Relaxed structures: P63/mmc WSe2(0001) on Fm-3m YN(100)

6 cells of WSe2(0001) on 5 of YN(100), with [11-20] along [011]; the film is strained by +4.7% and +0.8% in the plane and −1.0% along its normal. The learned potential PET-MAD placed the film on the substrate, for up to three pairs of terminations. DFT then relaxed up to 6 Å on each side of the interface, with the rest of the substrate held and the rest of the film rigid, and the same atoms of each slab alone.

The interface (50 N, 48 Se, 24 W and 50 Y atoms), relaxed in r2SCAN+rVV10:
172
Lattice="3.4554 0 0 0 17.2769 0 0 0 61.44" pbc="T T F"
Y 1.728 1.726 6.713
N 3.451 3.452 6.75
Y 1.728 5.181 6.713
N 3.451 6.907 6.75
Y 1.728 8.636 6.713
N 3.451 10.363 6.75
Y 1.728 12.092 6.713
N 3.451 13.818 6.75
Y 1.728 15.547 6.713
N 3.451 17.274 6.75
Y 0.003 0 9.094
N 1.723 1.727 9.077
Y 0.003 3.456 9.094
N 1.723 5.182 9.077
Y 0.003 6.911 9.094
N 1.723 8.638 9.077
Y 0.003 10.367 9.094
N 1.723 12.093 9.077
Y 0.003 13.822 9.094
N 1.723 15.548 9.077
N 0 0 11.547
Y 1.728 1.728 11.547
N 0 3.455 11.547
Y 1.728 5.183 11.547
N 0 6.911 11.547
Y 1.728 8.639 11.547
N 0 10.366 11.547
Y 1.728 12.094 11.547
N 0 13.822 11.547
Y 1.728 15.549 11.547
Y 0 0 13.99
N 1.728 1.728 13.99
Y 0 3.455 13.99
N 1.728 5.183 13.99
Y 0 6.911 13.99
N 1.728 8.639 13.99
Y 0 10.366 13.99
N 1.728 12.094 13.99
Y 0 13.822 13.99
N 1.728 15.549 13.99
N 0 0 16.434
Y 1.728 1.728 16.434
N 0 3.455 16.434
Y 1.728 5.183 16.434
N 0 6.911 16.434
Y 1.728 8.639 16.434
N 0 10.366 16.434
Y 1.728 12.094 16.434
N 0 13.822 16.434
Y 1.728 15.549 16.434
Y 0 0 18.877
N 1.728 1.728 18.877
Y 0 3.455 18.877
N 1.728 5.183 18.877
Y 0 6.911 18.877
N 1.728 8.639 18.877
Y 0 10.366 18.877
N 1.728 12.094 18.877
Y 0 13.822 18.877
N 1.728 15.549 18.877
N 0 0 21.32
Y 1.728 1.728 21.32
N 0 3.455 21.32
Y 1.728 5.183 21.32
N 0 6.911 21.32
Y 1.728 8.639 21.32
N 0 10.366 21.32
Y 1.728 12.094 21.32
N 0 13.822 21.32
Y 1.728 15.549 21.32
Y 0 0 23.764
N 1.728 1.728 23.764
Y 0 3.455 23.764
N 1.728 5.183 23.764
Y 0 6.911 23.764
N 1.728 8.639 23.764
Y 0 10.366 23.764
N 1.728 12.094 23.764
Y 0 13.822 23.764
N 1.728 15.549 23.764
N 0.003 0 26.227
Y 1.728 1.725 26.214
N 0 3.454 26.233
Y 1.729 5.182 26.215
N 0.001 6.912 26.233
Y 1.729 8.64 26.212
N 0.003 10.367 26.226
Y 1.73 12.095 26.207
N 0.001 13.822 26.216
Y 1.731 15.548 26.208
N 1.716 1.72 28.543
N 1.753 5.183 28.543
N 1.713 8.647 28.54
N 1.739 12.101 28.533
N 1.737 15.544 28.534
Y 3.45 3.449 28.616
Y 3.454 6.916 28.615
Y 0.013 10.371 28.611
Y 3.451 13.82 28.605
Y 0.014 17.269 28.613
Se 2.743 13.826 31.731
Se 2.753 2.366 31.818
Se 2.753 8.032 31.816
Se 0.999 10.904 31.754
Se 0.999 16.748 31.753
Se 0.995 5.202 31.856
W 2.732 0.397 33.407
W 1.019 9.003 33.438
W 2.731 11.888 33.372
W 1.013 14.787 33.361
W 1.019 3.27 33.48
W 2.73 6.132 33.497
Se 1.005 10.973 35.023
Se 2.741 13.835 34.991
Se 1.004 16.699 35.022
Se 2.746 2.292 35.091
Se 1.003 5.19 35.131
Se 2.746 8.093 35.091
Se 2.744 0.349 38.292
Se 1.016 3.229 38.292
Se 2.744 6.109 38.292
Se 1.016 8.988 38.292
Se 2.744 11.867 38.292
Se 1.016 14.747 38.292
W 2.744 2.283 39.928
W 1.017 5.163 39.928
W 2.744 8.042 39.928
W 1.017 10.922 39.928
W 2.744 13.801 39.928
W 1.017 16.681 39.928
Se 2.742 0.351 41.565
Se 1.015 3.23 41.565
Se 2.742 6.11 41.565
Se 1.015 8.989 41.565
Se 2.742 11.869 41.565
Se 1.015 14.748 41.565
Se 2.744 2.282 44.77
Se 1.016 5.162 44.77
Se 2.744 8.041 44.77
Se 1.016 10.921 44.77
Se 2.744 13.8 44.77
Se 1.016 16.68 44.77
W 2.744 0.349 46.406
W 1.016 3.228 46.406
W 2.744 6.108 46.406
W 1.016 8.987 46.406
W 2.744 11.867 46.406
W 1.016 14.746 46.406
Se 2.744 2.281 48.041
Se 1.016 5.16 48.041
Se 2.744 8.04 48.041
Se 1.016 10.919 48.041
Se 2.744 13.799 48.041
Se 1.016 16.678 48.041
Se 2.749 0.31 51.377
Se 1.022 3.189 51.377
Se 2.749 6.069 51.377
Se 1.022 8.948 51.377
Se 2.749 11.828 51.377
Se 1.022 14.708 51.377
W 2.748 2.244 53.009
W 1.021 5.123 53.009
W 2.748 8.002 53.009
W 1.021 10.882 53.009
W 2.748 13.761 53.009
W 1.021 16.641 53.009
Se 2.749 0.311 54.644
Se 1.021 3.19 54.644
Se 2.749 6.07 54.644
Se 1.021 8.949 54.644
Se 2.749 11.829 54.644
Se 1.021 14.708 54.644

The strained slab of P63/mmc WSe2(0001) alone (48 Se and 24 W atoms), relaxed in r2SCAN+rVV10:
72
Lattice="3.4554 0 0 0 17.2769 0 0 0 36" pbc="T T F"
Se 2.772 2.335 6.552
Se 1.045 5.214 6.551
Se 2.773 8.093 6.551
Se 1.045 10.973 6.551
Se 2.772 13.853 6.552
Se 1.044 16.732 6.552
W 2.772 0.401 8.185
W 1.044 3.281 8.185
W 2.772 6.16 8.185
W 1.045 9.039 8.184
W 2.772 11.918 8.184
W 1.044 14.799 8.185
Se 2.772 2.335 9.819
Se 1.045 5.214 9.819
Se 2.773 8.093 9.819
Se 1.045 10.972 9.819
Se 2.772 13.851 9.819
Se 1.044 16.732 9.819
Se 2.768 0.335 13.128
Se 1.04 3.214 13.128
Se 2.768 6.094 13.128
Se 1.04 8.973 13.128
Se 2.768 11.853 13.128
Se 1.04 14.732 13.128
W 2.768 2.268 14.765
W 1.041 5.148 14.765
W 2.768 8.027 14.765
W 1.041 10.907 14.765
W 2.768 13.786 14.765
W 1.041 16.666 14.765
Se 2.766 0.336 16.401
Se 1.039 3.216 16.401
Se 2.766 6.095 16.401
Se 1.039 8.975 16.401
Se 2.766 11.854 16.401
Se 1.039 14.733 16.401
Se 2.768 2.268 19.606
Se 1.04 5.147 19.606
Se 2.768 8.027 19.606
Se 1.04 10.906 19.606
Se 2.768 13.786 19.606
Se 1.04 16.665 19.606
W 2.768 0.334 21.241
W 1.04 3.213 21.241
W 2.768 6.093 21.241
W 1.04 8.972 21.241
W 2.768 11.852 21.241
W 1.04 14.731 21.241
Se 2.768 2.266 22.877
Se 1.04 5.146 22.877
Se 2.768 8.025 22.877
Se 1.04 10.905 22.877
Se 2.768 13.784 22.877
Se 1.04 16.664 22.877
Se 2.773 0.295 26.213
Se 1.046 3.175 26.213
Se 2.773 6.054 26.213
Se 1.046 8.934 26.213
Se 2.773 11.813 26.213
Se 1.046 14.693 26.213
W 2.772 2.229 27.846
W 1.045 5.108 27.846
W 2.772 7.988 27.846
W 1.045 10.867 27.846
W 2.772 13.747 27.846
W 1.045 16.626 27.846
Se 2.773 0.296 29.48
Se 1.045 3.176 29.48
Se 2.773 6.055 29.48
Se 1.045 8.935 29.48
Se 2.773 11.814 29.48
Se 1.045 14.694 29.48
